Relaxed structures from a DFT study of an adlayer of atomic N on Al/Ir-terminated IrAl(110)

They can include metastable forms and reference structures, such as a clean host or a free molecule. Learned potentials proposed many of the starting structures, and made any amorphous part.

A slab (Al32Ir32N), relaxed in rev-vdW-DF2 with the first 32 atoms held:
65
Lattice="10.4141 0 0 -3.4714 9.8185 0 0 0 22.5" pbc="T T F"
Ir 0.868 1.227 6
Al 3.471 1.227 6
Ir 6.075 1.227 6
Al 8.678 1.227 6
Al 0 3.682 6
Ir 2.603 3.682 6
Al 5.207 3.682 6
Ir 7.81 3.682 6
Ir -0.868 6.136 6
Al 1.736 6.136 6
Ir 4.339 6.136 6
Al 6.943 6.136 6
Al -1.736 8.591 6
Ir 0.868 8.591 6
Al 3.471 8.591 6
Ir 6.075 8.591 6
Al 0 0 8.126
Ir 2.603 0 8.126
Al 5.207 0 8.126
Ir 7.81 0 8.126
Ir -0.868 2.455 8.126
Al 1.736 2.455 8.126
Ir 4.339 2.455 8.126
Al 6.943 2.455 8.126
Al -1.736 4.909 8.126
Ir 0.868 4.909 8.126
Al 3.471 4.909 8.126
Ir 6.075 4.909 8.126
Ir -2.603 7.364 8.126
Al 0 7.364 8.126
Ir 2.603 7.364 8.126
Al 5.207 7.364 8.126
Ir 0.868 1.227 10.205
Ir 6.075 1.227 10.204
Ir 2.599 3.676 10.209
Ir 7.779 3.704 10.223
Ir -0.868 6.136 10.204
Ir 4.339 6.136 10.164
Ir 0.899 8.569 10.223
Ir 6.079 8.597 10.209
Al 3.467 1.21 10.257
Al 8.682 1.245 10.257
Al -0.015 3.672 10.257
Al 5.185 3.673 10.275
Al 1.734 6.112 10.275
Al 6.944 6.16 10.275
Al -1.721 8.601 10.257
Al 3.493 8.601 10.275
Ir 6.017 4.95 12.248
Ir 2.661 7.324 12.248
Ir 7.837 0.053 12.272
Ir 4.312 2.402 12.272
Ir 9.522 2.471 12.277
Ir 0.827 4.867 12.272
Ir -2.563 7.406 12.272
Ir -0.845 9.802 12.277
Al 6.919 2.505 12.497
Al 8.623 4.914 12.497
Al 0.055 7.359 12.497
Al 1.758 9.768 12.497
Al 0.041 0.058 12.556
Al 1.694 2.396 12.556
Al 3.299 4.666 12.679
Al 5.379 7.608 12.68
N 4.34 6.136 13.114

A slab (Al32Ir32N), relaxed in rev-vdW-DF2 with the first 32 atoms held:
65
Lattice="10.4141 0 0 -3.4714 9.8185 0 0 0 22.5" pbc="T T F"
Ir 0.868 1.227 6
Al 3.471 1.227 6
Ir 6.075 1.227 6
Al 8.678 1.227 6
Al 0 3.682 6
Ir 2.603 3.682 6
Al 5.207 3.682 6
Ir 7.81 3.682 6
Ir -0.868 6.136 6
Al 1.736 6.136 6
Ir 4.339 6.136 6
Al 6.943 6.136 6
Al -1.736 8.591 6
Ir 0.868 8.591 6
Al 3.471 8.591 6
Ir 6.075 8.591 6
Al 0 0 8.126
Ir 2.603 0 8.126
Al 5.207 0 8.126
Ir 7.81 0 8.126
Ir -0.868 2.455 8.126
Al 1.736 2.455 8.126
Ir 4.339 2.455 8.126
Al 6.943 2.455 8.126
Al -1.736 4.909 8.126
Ir 0.868 4.909 8.126
Al 3.471 4.909 8.126
Ir 6.075 4.909 8.126
Ir -2.603 7.364 8.126
Al 0 7.364 8.126
Ir 2.603 7.364 8.126
Al 5.207 7.364 8.126
Ir 0.85 1.222 10.208
Ir 6.087 1.223 10.196
Al 0.01 3.675 10.243
Ir 2.603 3.7 10.208
Al 5.212 3.675 10.237
Ir 7.84 3.68 10.246
Ir -0.856 6.109 10.246
Ir 4.335 6.141 10.194
Al -1.728 8.589 10.236
Ir 0.876 8.581 10.196
Ir 6.069 8.594 10.193
Al 3.481 1.22 10.272
Al 8.676 1.225 10.276
Al 1.737 6.139 10.276
Al 6.936 6.141 10.292
Al 3.475 8.588 10.275
Ir -0.735 2.443 12.349
Ir 4.396 2.449 12.264
Ir 0.924 4.787 12.349
Ir 5.988 4.872 12.266
Ir 2.613 7.343 12.283
Ir -2.599 7.459 12.265
Ir -0.844 9.766 12.265
Ir 4.362 9.817 12.283
Al 1.883 2.35 12.458
Al 6.972 2.451 12.494
Al 0.013 7.337 12.495
Al 5.217 7.356 12.506
Al 1.753 9.806 12.515
Al 0.02 0.009 12.572
Al 3.471 4.887 12.572
Al 8.379 5.123 12.688
N -0.647 4.14 13.373

A slab (Al32Ir32N4), relaxed in rev-vdW-DF2 with the first 32 atoms held:
68
Lattice="10.4141 0 0 -3.4714 9.8185 0 0 0 22.5" pbc="T T F"
Ir 0.868 1.227 6
Al 3.471 1.227 6
Ir 6.075 1.227 6
Al 8.678 1.227 6
Al 0 3.682 6
Ir 2.603 3.682 6
Al 5.207 3.682 6
Ir 7.81 3.682 6
Ir -0.868 6.136 6
Al 1.736 6.136 6
Ir 4.339 6.136 6
Al 6.943 6.136 6
Al -1.736 8.591 6
Ir 0.868 8.591 6
Al 3.471 8.591 6
Ir 6.075 8.591 6
Al 0 0 8.126
Ir 2.603 0 8.126
Al 5.207 0 8.126
Ir 7.81 0 8.126
Ir -0.868 2.455 8.126
Al 1.736 2.455 8.126
Ir 4.339 2.455 8.126
Al 6.943 2.455 8.126
Al -1.736 4.909 8.126
Ir 0.868 4.909 8.126
Al 3.471 4.909 8.126
Ir 6.075 4.909 8.126
Ir -2.603 7.364 8.126
Al 0 7.364 8.126
Ir 2.603 7.364 8.126
Al 5.207 7.364 8.126
Ir 0.867 1.227 10.243
Al 3.47 1.227 10.25
Ir 6.074 1.227 10.243
Al 8.677 1.227 10.25
Al 0 3.681 10.25
Ir 2.603 3.682 10.179
Al 5.207 3.681 10.25
Ir 7.81 3.682 10.179
Ir -0.869 6.136 10.243
Al 1.734 6.136 10.25
Ir 4.338 6.136 10.243
Al 6.941 6.136 10.25
Al -1.736 8.59 10.25
Ir 0.867 8.591 10.179
Al 3.471 8.59 10.25
Ir 6.075 8.591 10.179
Ir 4.308 2.476 12.247
Ir 9.515 2.476 12.247
Ir 0.896 4.888 12.247
Ir 6.103 4.888 12.247
Ir 2.572 7.385 12.247
Ir 7.779 7.385 12.247
Ir -0.84 9.797 12.246
Ir 4.367 9.797 12.247
Al 0.127 0.181 12.595
Al 5.334 0.182 12.596
Al 1.606 2.273 12.592
Al 6.813 2.273 12.592
Al -1.609 5.091 12.594
Al 3.598 5.091 12.595
Al -0.13 7.183 12.592
Al 5.078 7.182 12.592
N 2.603 3.681 13.19
N 7.811 3.68 13.19
N 0.87 8.588 13.19
N 6.074 8.59 13.19

A slab (Al32Ir32N4), relaxed in rev-vdW-DF2 with the first 32 atoms held:
68
Lattice="10.4141 0 0 -3.4714 9.8185 0 0 0 22.5" pbc="T T F"
Ir 0.868 1.227 6
Al 3.471 1.227 6
Ir 6.075 1.227 6
Al 8.678 1.227 6
Al 0 3.682 6
Ir 2.603 3.682 6
Al 5.207 3.682 6
Ir 7.81 3.682 6
Ir -0.868 6.136 6
Al 1.736 6.136 6
Ir 4.339 6.136 6
Al 6.943 6.136 6
Al -1.736 8.591 6
Ir 0.868 8.591 6
Al 3.471 8.591 6
Ir 6.075 8.591 6
Al 0 0 8.126
Ir 2.603 0 8.126
Al 5.207 0 8.126
Ir 7.81 0 8.126
Ir -0.868 2.455 8.126
Al 1.736 2.455 8.126
Ir 4.339 2.455 8.126
Al 6.943 2.455 8.126
Al -1.736 4.909 8.126
Ir 0.868 4.909 8.126
Al 3.471 4.909 8.126
Ir 6.075 4.909 8.126
Ir -2.603 7.364 8.126
Al 0 7.364 8.126
Ir 2.603 7.364 8.126
Al 5.207 7.364 8.126
Al 3.471 1.227 10.246
Al 0.016 3.71 10.239
Ir 2.606 3.67 10.206
Ir 7.796 3.688 10.158
Al 1.736 6.137 10.21
Ir 4.365 6.114 10.218
Ir -0.893 6.159 10.218
Ir 0.866 8.603 10.206
Al 3.455 8.563 10.239
Ir 6.089 8.586 10.158
Ir 0.87 1.23 10.259
Ir 6.073 1.224 10.259
Al 8.678 1.228 10.269
Al 5.198 3.668 10.269
Al 6.943 6.137 10.265
Al -1.727 8.605 10.269
Ir 9.453 2.597 12.207
Ir 6.13 4.855 12.243
Ir 2.601 7.288 12.25
Ir 7.754 7.418 12.243
Ir 4.431 9.676 12.207
Ir 2.656 0.029 12.282
Ir 4.287 2.426 12.282
Ir 0.87 4.985 12.25
Al 3.485 4.843 12.451
Al -0.014 7.43 12.451
Al 1.703 2.643 12.633
Al 1.768 9.63 12.633
Al -1.598 5.189 12.654
Al 5.068 7.085 12.653
Al -0.022 0.32 12.863
Al 6.964 2.136 12.863
N 7.757 3.768 13.178
N 6.126 8.507 13.176
N 1.54 1.015 13.569
N 5.402 1.439 13.569

A slab (Al32Ir32N4), relaxed in rev-vdW-DF2 with the first 32 atoms held:
68
Lattice="10.4141 0 0 -3.4714 9.8185 0 0 0 22.5" pbc="T T F"
Ir 0.868 1.227 6
Al 3.471 1.227 6
Ir 6.075 1.227 6
Al 8.678 1.227 6
Al 0 3.682 6
Ir 2.603 3.682 6
Al 5.207 3.682 6
Ir 7.81 3.682 6
Ir -0.868 6.136 6
Al 1.736 6.136 6
Ir 4.339 6.136 6
Al 6.943 6.136 6
Al -1.736 8.591 6
Ir 0.868 8.591 6
Al 3.471 8.591 6
Ir 6.075 8.591 6
Al 0 0 8.126
Ir 2.603 0 8.126
Al 5.207 0 8.126
Ir 7.81 0 8.126
Ir -0.868 2.455 8.126
Al 1.736 2.455 8.126
Ir 4.339 2.455 8.126
Al 6.943 2.455 8.126
Al -1.736 4.909 8.126
Ir 0.868 4.909 8.126
Al 3.471 4.909 8.126
Ir 6.075 4.909 8.126
Ir -2.603 7.364 8.126
Al 0 7.364 8.126
Ir 2.603 7.364 8.126
Al 5.207 7.364 8.126
Ir 0.866 1.217 10.213
Ir 6.052 1.245 10.186
Al 8.674 1.228 10.226
Ir 7.776 3.712 10.214
Ir 4.322 6.148 10.171
Ir -0.887 6.15 10.15
Ir 0.871 8.588 10.22
Al 3.486 8.612 10.227
Ir 6.088 8.591 10.22
Al 3.466 1.225 10.273
Al 0.001 3.652 10.267
Ir 2.596 3.683 10.262
Al 5.184 3.682 10.264
Al 1.731 6.12 10.279
Al 6.925 6.147 10.26
Al -1.726 8.599 10.254
Ir 7.794 0.051 12.238
Ir 0.649 4.974 12.245
Ir 5.983 4.963 12.238
Ir -2.588 7.367 12.234
Ir 2.638 7.415 12.237
Ir 4.334 2.44 12.298
Ir 9.398 2.494 12.259
Ir -0.874 9.81 12.279
Al 5.206 0.042 12.416
Al 6.842 2.469 12.45
Al 0.166 7.58 12.582
Al 5.354 7.611 12.603
Al 6.811 9.775 12.602
Al 8.41 4.73 12.681
Al 3.084 4.879 12.847
Al 1.48 2.658 13.138
N -0.972 6.211 13.128
N 4.369 6.153 13.079
N 1.238 0.853 13.447
N 3.166 3.231 13.656

A slab (Al32Ir32N4), relaxed in rev-vdW-DF2 with the first 32 atoms held:
68
Lattice="10.4141 0 0 -3.4714 9.8185 0 0 0 22.5" pbc="T T F"
Ir 0.868 1.227 6
Al 3.471 1.227 6
Ir 6.075 1.227 6
Al 8.678 1.227 6
Al 0 3.682 6
Ir 2.603 3.682 6
Al 5.207 3.682 6
Ir 7.81 3.682 6
Ir -0.868 6.136 6
Al 1.736 6.136 6
Ir 4.339 6.136 6
Al 6.943 6.136 6
Al -1.736 8.591 6
Ir 0.868 8.591 6
Al 3.471 8.591 6
Ir 6.075 8.591 6
Al 0 0 8.126
Ir 2.603 0 8.126
Al 5.207 0 8.126
Ir 7.81 0 8.126
Ir -0.868 2.455 8.126
Al 1.736 2.455 8.126
Ir 4.339 2.455 8.126
Al 6.943 2.455 8.126
Al -1.736 4.909 8.126
Ir 0.868 4.909 8.126
Al 3.471 4.909 8.126
Ir 6.075 4.909 8.126
Ir -2.603 7.364 8.126
Al 0 7.364 8.126
Ir 2.603 7.364 8.126
Al 5.207 7.364 8.126
Ir 6.075 1.227 10.138
Ir 0.868 1.227 10.229
Al 3.454 1.21 10.246
Al 8.696 1.244 10.246
Al -0.015 3.676 10.232
Ir 7.786 3.697 10.213
Ir -0.868 6.136 10.187
Ir 4.339 6.136 10.187
Al -1.72 8.596 10.232
Ir 0.893 8.575 10.213
Ir 2.598 3.679 10.268
Al 5.192 3.684 10.263
Al 1.728 6.114 10.256
Al 6.95 6.158 10.256
Al 3.487 8.589 10.263
Ir 6.082 8.594 10.268
Ir 7.679 0.153 12.208
Ir 4.472 2.301 12.208
Ir 6.065 4.938 12.236
Ir 2.614 7.335 12.236
Ir 9.521 2.494 12.253
Ir 0.789 4.867 12.28
Ir -2.525 7.406 12.28
Ir -0.842 9.778 12.254
Al 8.651 4.98 12.397
Al 0.028 7.292 12.397
Al -0.034 0.172 12.673
Al 1.769 2.282 12.673
Al 7.079 2.722 12.748
Al 1.601 9.55 12.748
Al 3.477 4.537 12.783
Al 5.203 7.733 12.783
N 4.339 6.136 12.977
N 6.075 1.227 13.238
N 1.921 3.916 13.584
N 6.758 8.356 13.584

A slab (Al32Ir32N6), relaxed in rev-vdW-DF2 with the first 32 atoms held:
70
Lattice="10.4141 0 0 -3.4714 9.8185 0 0 0 22.5" pbc="T T F"
Ir 0.868 1.227 6
Al 3.471 1.227 6
Ir 6.075 1.227 6
Al 8.678 1.227 6
Al 0 3.682 6
Ir 2.603 3.682 6
Al 5.207 3.682 6
Ir 7.81 3.682 6
Ir -0.868 6.136 6
Al 1.736 6.136 6
Ir 4.339 6.136 6
Al 6.943 6.136 6
Al -1.736 8.591 6
Ir 0.868 8.591 6
Al 3.471 8.591 6
Ir 6.075 8.591 6
Al 0 0 8.126
Ir 2.603 0 8.126
Al 5.207 0 8.126
Ir 7.81 0 8.126
Ir -0.868 2.455 8.126
Al 1.736 2.455 8.126
Ir 4.339 2.455 8.126
Al 6.943 2.455 8.126
Al -1.736 4.909 8.126
Ir 0.868 4.909 8.126
Al 3.471 4.909 8.126
Ir 6.075 4.909 8.126
Ir -2.603 7.364 8.126
Al 0 7.364 8.126
Ir 2.603 7.364 8.126
Al 5.207 7.364 8.126
Ir -0.848 6.165 10.143
Ir 0.854 1.225 10.244
Ir 6.049 1.227 10.191
Al 8.669 1.206 10.223
Ir 7.783 3.665 10.168
Al 1.749 6.139 10.242
Ir 4.375 6.108 10.226
Ir 0.866 8.605 10.201
Al 3.493 8.599 10.204
Ir 6.106 8.575 10.228
Al 3.46 1.226 10.281
Al -0.011 3.671 10.252
Ir 2.596 3.691 10.253
Al 5.198 3.651 10.287
Al 6.992 6.124 10.274
Al -1.724 8.594 10.268
Ir 7.791 0 12.235
Ir 9.337 2.599 12.243
Ir 6.143 4.885 12.249
Ir 0.595 5.034 12.233
Ir 2.617 7.432 12.203
Ir 4.329 2.406 12.312
Ir -2.53 7.324 12.257
Ir -0.849 9.781 12.3
Al 5.189 0 12.424
Al 10.301 0.088 12.549
Al 6.783 2.277 12.571
Al 0.169 7.557 12.594
Al 5.414 7.579 12.55
Al 3.04 4.792 12.685
N 4.41 6.036 12.669
N 7.488 3.8 13.351
N -1.023 6.364 13.367
N 1.314 0.678 13.576
Al 1.507 2.483 13.689
N 3.164 3.238 13.662
N 0.048 3.586 13.786
Al -1.442 4.685 13.876

A slab (Al32Ir32N6), relaxed in rev-vdW-DF2 with the first 32 atoms held:
70
Lattice="10.4141 0 0 -3.4714 9.8185 0 0 0 22.5" pbc="T T F"
Ir 0.868 1.227 6
Al 3.471 1.227 6
Ir 6.075 1.227 6
Al 8.678 1.227 6
Al 0 3.682 6
Ir 2.603 3.682 6
Al 5.207 3.682 6
Ir 7.81 3.682 6
Ir -0.868 6.136 6
Al 1.736 6.136 6
Ir 4.339 6.136 6
Al 6.943 6.136 6
Al -1.736 8.591 6
Ir 0.868 8.591 6
Al 3.471 8.591 6
Ir 6.075 8.591 6
Al 0 0 8.126
Ir 2.603 0 8.126
Al 5.207 0 8.126
Ir 7.81 0 8.126
Ir -0.868 2.455 8.126
Al 1.736 2.455 8.126
Ir 4.339 2.455 8.126
Al 6.943 2.455 8.126
Al -1.736 4.909 8.126
Ir 0.868 4.909 8.126
Al 3.471 4.909 8.126
Ir 6.075 4.909 8.126
Ir -2.603 7.364 8.126
Al 0 7.364 8.126
Ir 2.603 7.364 8.126
Al 5.207 7.364 8.126
Ir 6.076 1.227 10.149
Ir 4.34 6.136 10.149
Ir 0.869 1.227 10.217
Al 3.456 1.214 10.237
Al 8.696 1.239 10.236
Al 0.001 3.681 10.224
Ir 2.608 3.677 10.247
Ir 7.808 3.685 10.246
Ir -0.867 6.136 10.217
Al 1.72 6.124 10.237
Al 6.96 6.148 10.236
Al -1.735 8.59 10.224
Ir 0.872 8.586 10.247
Ir 6.072 8.594 10.247
Al 5.208 3.681 10.271
Al 3.472 8.591 10.271
Ir 7.694 0.146 12.2
Ir 4.459 2.305 12.201
Ir 5.959 5.055 12.2
Ir 2.724 7.215 12.201
Ir -0.849 2.512 12.266
Ir 0.851 4.851 12.266
Ir -2.584 7.42 12.266
Ir -0.885 9.76 12.266
Al -0.03 0.171 12.513
Al 1.767 2.281 12.514
Al -1.763 5.08 12.514
Al 0.032 7.191 12.514
Al 6.911 2.799 12.89
Al 3.506 4.56 12.889
Al 5.176 7.709 12.888
Al 1.77 9.468 12.892
N 6.075 1.225 13.281
N 4.34 6.135 13.28
N 8.474 3.527 13.558
N 1.941 3.834 13.557
N 6.74 8.436 13.557
N 0.204 8.744 13.558

A slab (Al32Ir32N6), relaxed in rev-vdW-DF2 with the first 32 atoms held:
70
Lattice="10.4141 0 0 -3.4714 9.8185 0 0 0 22.5" pbc="T T F"
Ir 0.868 1.227 6
Al 3.471 1.227 6
Ir 6.075 1.227 6
Al 8.678 1.227 6
Al 0 3.682 6
Ir 2.603 3.682 6
Al 5.207 3.682 6
Ir 7.81 3.682 6
Ir -0.868 6.136 6
Al 1.736 6.136 6
Ir 4.339 6.136 6
Al 6.943 6.136 6
Al -1.736 8.591 6
Ir 0.868 8.591 6
Al 3.471 8.591 6
Ir 6.075 8.591 6
Al 0 0 8.126
Ir 2.603 0 8.126
Al 5.207 0 8.126
Ir 7.81 0 8.126
Ir -0.868 2.455 8.126
Al 1.736 2.455 8.126
Ir 4.339 2.455 8.126
Al 6.943 2.455 8.126
Al -1.736 4.909 8.126
Ir 0.868 4.909 8.126
Al 3.471 4.909 8.126
Ir 6.075 4.909 8.126
Ir -2.603 7.364 8.126
Al 0 7.364 8.126
Ir 2.603 7.364 8.126
Al 5.207 7.364 8.126
Ir 2.583 3.694 10.136
Ir 6.056 8.606 10.136
Ir 0.888 1.214 10.215
Al 3.49 1.224 10.226
Al 5.208 3.671 10.218
Ir 7.808 3.686 10.246
Al 6.954 6.14 10.22
Ir 4.313 6.155 10.213
Al -1.727 8.575 10.226
Ir 0.872 8.589 10.183
Ir 6.089 1.216 10.29
Al 8.681 1.21 10.257
Al 0.018 3.688 10.256
Ir -0.852 6.13 10.287
Al 1.724 6.12 10.282
Al 3.483 8.608 10.281
Ir 2.603 0 12.22
Ir -0.796 2.406 12.204
Ir 4.191 2.578 12.202
Ir 5.979 4.977 12.216
Ir 2.562 7.394 12.235
Ir 7.645 7.463 12.202
Ir 0.981 4.783 12.322
Ir 4.494 9.755 12.322
Al 0.153 0.183 12.608
Al 1.615 2.247 12.612
N 7.931 3.602 12.576
Al 3.548 5.146 12.605
Al 5.01 7.213 12.603
Al 5.199 0.327 12.749
Al -0.311 7.254 12.74
Al 6.547 2.496 12.937
Al 8.491 5.276 12.972
N 0.924 8.548 12.967
N 2.593 3.691 13.191
N 6.06 8.6 13.19
N 6.759 0.814 13.603
N -0.25 5.624 13.603

A slab (Al32Ir32N8), relaxed in rev-vdW-DF2 with the first 32 atoms held:
72
Lattice="10.4141 0 0 -3.4714 9.8185 0 0 0 22.5" pbc="T T F"
Ir 0.868 1.227 6
Al 3.471 1.227 6
Ir 6.075 1.227 6
Al 8.678 1.227 6
Al 0 3.682 6
Ir 2.603 3.682 6
Al 5.207 3.682 6
Ir 7.81 3.682 6
Ir -0.868 6.136 6
Al 1.736 6.136 6
Ir 4.339 6.136 6
Al 6.943 6.136 6
Al -1.736 8.591 6
Ir 0.868 8.591 6
Al 3.471 8.591 6
Ir 6.075 8.591 6
Al 0 0 8.126
Ir 2.603 0 8.126
Al 5.207 0 8.126
Ir 7.81 0 8.126
Ir -0.868 2.455 8.126
Al 1.736 2.455 8.126
Ir 4.339 2.455 8.126
Al 6.943 2.455 8.126
Al -1.736 4.909 8.126
Ir 0.868 4.909 8.126
Al 3.471 4.909 8.126
Ir 6.075 4.909 8.126
Ir -2.603 7.364 8.126
Al 0 7.364 8.126
Ir 2.603 7.364 8.126
Al 5.207 7.364 8.126
Ir 7.821 3.644 10.133
Ir 0.854 1.225 10.246
Ir 6.091 1.212 10.23
Al 0.021 3.679 10.236
Ir 2.606 3.708 10.249
Ir 4.358 6.127 10.245
Al 6.972 6.089 10.241
Ir -0.843 6.161 10.154
Ir 0.864 8.617 10.189
Al 3.459 8.568 10.206
Ir 6.096 8.566 10.223
Al 3.469 1.231 10.284
Al 8.682 1.219 10.278
Al 5.207 3.671 10.251
Al 1.741 6.136 10.255
Al -1.719 8.604 10.257
Ir 9.346 2.705 12.227
Ir 6.282 4.749 12.196
Ir 0.608 5.007 12.235
Ir -2.515 7.242 12.221
Ir 2.569 7.401 12.245
Ir 4.318 2.498 12.256
Ir 4.337 9.673 12.251
Ir -0.883 9.798 12.308
Al 0.085 7.516 12.441
N 6.159 8.544 12.523
Al 1.59 9.81 12.478
Al -0.082 0.441 12.623
Al 5.25 6.934 12.609
Al 6.761 2.221 12.803
Al 3.111 4.848 12.856
N -1.019 6.312 13.318
N 7.662 3.704 13.371
N 6.488 0.548 13.547
N 3.734 6.457 13.536
N 1.394 0.717 13.675
N 3.264 3.25 13.735
Al 1.615 2.515 13.823
N 0.152 3.601 13.857
Al -1.349 4.66 13.98

A slab (Al32Ir32N8), relaxed in rev-vdW-DF2 with the first 32 atoms held:
72
Lattice="10.4141 0 0 -3.4714 9.8185 0 0 0 22.5" pbc="T T F"
Ir 0.868 1.227 6
Al 3.471 1.227 6
Ir 6.075 1.227 6
Al 8.678 1.227 6
Al 0 3.682 6
Ir 2.603 3.682 6
Al 5.207 3.682 6
Ir 7.81 3.682 6
Ir -0.868 6.136 6
Al 1.736 6.136 6
Ir 4.339 6.136 6
Al 6.943 6.136 6
Al -1.736 8.591 6
Ir 0.868 8.591 6
Al 3.471 8.591 6
Ir 6.075 8.591 6
Al 0 0 8.126
Ir 2.603 0 8.126
Al 5.207 0 8.126
Ir 7.81 0 8.126
Ir -0.868 2.455 8.126
Al 1.736 2.455 8.126
Ir 4.339 2.455 8.126
Al 6.943 2.455 8.126
Al -1.736 4.909 8.126
Ir 0.868 4.909 8.126
Al 3.471 4.909 8.126
Ir 6.075 4.909 8.126
Ir -2.603 7.364 8.126
Al 0 7.364 8.126
Ir 2.603 7.364 8.126
Al 5.207 7.364 8.126
Ir 4.32 6.123 10.136
Ir 0.867 1.216 10.207
Al 3.454 1.199 10.242
Ir 6.089 1.25 10.16
Al -0.008 3.652 10.207
Ir 2.599 3.669 10.241
Ir -0.864 6.146 10.22
Al 6.934 6.151 10.242
Al -1.723 8.616 10.248
Ir 0.881 8.576 10.232
Al 3.477 8.616 10.246
Ir 6.062 8.601 10.245
Al 8.681 1.225 10.25
Al 5.204 3.681 10.255
Ir 7.817 3.697 10.258
Al 1.76 6.14 10.255
Ir 4.403 2.33 12.178
Ir 0.875 4.811 12.21
Ir 5.954 5.041 12.205
Ir 2.93 7.275 12.237
Ir 7.538 0.136 12.261
Ir -0.859 2.459 12.26
Ir -2.584 7.404 12.257
Ir -0.876 9.801 12.299
Al 10.331 0.093 12.453
Al 1.729 2.285 12.497
N -0.775 6.217 12.477
Al 0.51 7.512 12.618
Al 8.381 4.913 12.688
Al 6.912 2.752 12.828
Al 3.45 4.632 12.758
N 5.883 1.365 13.328
N 4.49 6.057 13.296
N 1.987 3.81 13.546
N 6.721 8.403 13.532
N 8.466 3.352 13.656
Al 5.059 7.725 13.742
N 0.216 8.952 13.725
N 3.482 8.637 13.888
Al 1.908 9.566 13.895

A slab (Al32Ir32N8), relaxed in rev-vdW-DF2 with the first 32 atoms held:
72
Lattice="10.4141 0 0 -3.4714 9.8185 0 0 0 22.5" pbc="T T F"
Ir 0.868 1.227 6
Al 3.471 1.227 6
Ir 6.075 1.227 6
Al 8.678 1.227 6
Al 0 3.682 6
Ir 2.603 3.682 6
Al 5.207 3.682 6
Ir 7.81 3.682 6
Ir -0.868 6.136 6
Al 1.736 6.136 6
Ir 4.339 6.136 6
Al 6.943 6.136 6
Al -1.736 8.591 6
Ir 0.868 8.591 6
Al 3.471 8.591 6
Ir 6.075 8.591 6
Al 0 0 8.126
Ir 2.603 0 8.126
Al 5.207 0 8.126
Ir 7.81 0 8.126
Ir -0.868 2.455 8.126
Al 1.736 2.455 8.126
Ir 4.339 2.455 8.126
Al 6.943 2.455 8.126
Al -1.736 4.909 8.126
Ir 0.868 4.909 8.126
Al 3.471 4.909 8.126
Ir 6.075 4.909 8.126
Ir -2.603 7.364 8.126
Al 0 7.364 8.126
Ir 2.603 7.364 8.126
Al 5.207 7.364 8.126
Ir 7.79 3.669 10.134
Ir 0.845 8.621 10.141
Ir 6.042 1.237 10.184
Al 8.69 1.237 10.212
Al 0.018 3.695 10.227
Ir 2.628 3.688 10.198
Al 1.748 6.111 10.218
Ir -0.859 6.159 10.227
Al 3.46 8.573 10.211
Ir 6.122 8.553 10.228
Ir 0.875 1.224 10.25
Al 3.451 1.225 10.303
Al 5.22 3.691 10.308
Ir 4.362 6.126 10.273
Al 6.966 6.08 10.267
Al -1.709 8.603 10.306
Ir 7.739 0.042 12.175
Ir 9.388 2.689 12.209
Ir 2.409 7.407 12.183
Ir 4.329 2.455 12.293
Ir 0.795 4.873 12.301
Ir 6.252 4.852 12.346
Ir 7.768 7.303 12.275
Ir -0.752 9.723 12.342
Al 5.311 0.195 12.519
Al 6.799 2.311 12.472
N 6.152 8.612 12.517
Al -0.01 0.458 12.585
Al 4.835 7.332 12.631
Al -0.136 7.105 12.737
Al 3.288 5.077 13.003
N 0.843 8.604 13.146
N 7.712 3.712 13.228
N 4.969 5.731 13.49
N 1.463 0.742 13.613
N 3.18 3.334 13.599
Al 1.561 2.546 13.749
N -1.565 6.553 13.753
N 0.091 3.629 13.899
Al -1.374 4.762 13.874

A slab (Al32Ir32N10), relaxed in rev-vdW-DF2 with the first 32 atoms held:
74
Lattice="10.4141 0 0 -3.4714 9.8185 0 0 0 22.5" pbc="T T F"
Ir 0.868 1.227 6
Al 3.471 1.227 6
Ir 6.075 1.227 6
Al 8.678 1.227 6
Al 0 3.682 6
Ir 2.603 3.682 6
Al 5.207 3.682 6
Ir 7.81 3.682 6
Ir -0.868 6.136 6
Al 1.736 6.136 6
Ir 4.339 6.136 6
Al 6.943 6.136 6
Al -1.736 8.591 6
Ir 0.868 8.591 6
Al 3.471 8.591 6
Ir 6.075 8.591 6
Al 0 0 8.126
Ir 2.603 0 8.126
Al 5.207 0 8.126
Ir 7.81 0 8.126
Ir -0.868 2.455 8.126
Al 1.736 2.455 8.126
Ir 4.339 2.455 8.126
Al 6.943 2.455 8.126
Al -1.736 4.909 8.126
Ir 0.868 4.909 8.126
Al 3.471 4.909 8.126
Ir 6.075 4.909 8.126
Ir -2.603 7.364 8.126
Al 0 7.364 8.126
Ir 2.603 7.364 8.126
Al 5.207 7.364 8.126
Ir 6.075 1.227 10.134
Ir 4.339 6.136 10.134
Ir 0.868 1.227 10.219
Al 0 3.682 10.23
Ir 2.614 3.657 10.243
Al 5.207 3.682 10.214
Ir 7.801 3.706 10.243
Ir -0.868 6.136 10.218
Al -1.736 8.591 10.23
Ir 0.877 8.567 10.244
Al 3.472 8.591 10.215
Ir 6.065 8.616 10.244
Al 3.513 1.219 10.269
Al 8.637 1.235 10.269
Al 1.777 6.129 10.268
Al 6.901 6.146 10.269
Ir 7.525 0.058 12.238
Ir 4.626 2.396 12.237
Ir 9.535 2.483 12.245
Ir 0.88 4.881 12.245
Ir 5.789 4.969 12.237
Ir 2.889 7.303 12.237
Ir 7.799 7.392 12.245
Ir -0.856 9.79 12.245
N 0.868 1.228 12.45
N -0.867 6.136 12.449
Al 2.158 2.558 12.57
Al 8.257 4.806 12.57
Al 0.421 7.467 12.57
Al 6.522 9.715 12.57
N 6.075 1.227 13.226
N 4.339 6.136 13.227
N 8.488 3.364 13.691
N 1.927 4 13.691
N 6.753 8.273 13.691
N 0.19 8.909 13.691
Al 6.782 2.79 13.81
Al 3.633 4.573 13.81
Al 5.046 7.7 13.808
Al 1.896 9.482 13.808
N 5.208 3.682 13.972
N 3.471 8.591 13.971
